Relaxed point defects in NbTi4Ge3 (P-31m)

Each is one defect in a periodic cell, named by the atoms that it adds and removes. Nearby atoms may have rearranged, and its site needn't be the most stable one. Unless it was free, the lattice is the bulk crystal's, which may come from another functional.

One interstitial He atom (Ge6HeNb2Ti8), relaxed in r2SCAN with the lattice free:
17
Lattice="0.0001 0 -5.2852 -3.8114 -6.6018 -5.2852 -7.623 0 5.2853" pbc="T T T"
Ge -8.484 -6.543 -6.764
Ti -5.809 -6.543 -6.631
Ti -9.434 -6.543 -4.14
Ti -4.757 -4.842 -4.14
Ge -6.7 -6.543 -4.014
Ti -7.586 -4.342 -2.746
Ti -3.775 -2.141 -2.747
He -11.398 -6.543 -1.55
Ge -5.232 -4.019 -1.478
Ge -9.044 -2.464 -1.478
Ti -10.381 -4.781 -1.346
Ti -6.569 -1.703 -1.346
Nb -7.587 -4.342 -0.101
Nb -3.775 -2.141 -0.101
Ti -8.568 -1.641 1.146
Ge -9.936 -4.01 1.271
Ge -6.124 -2.474 1.271
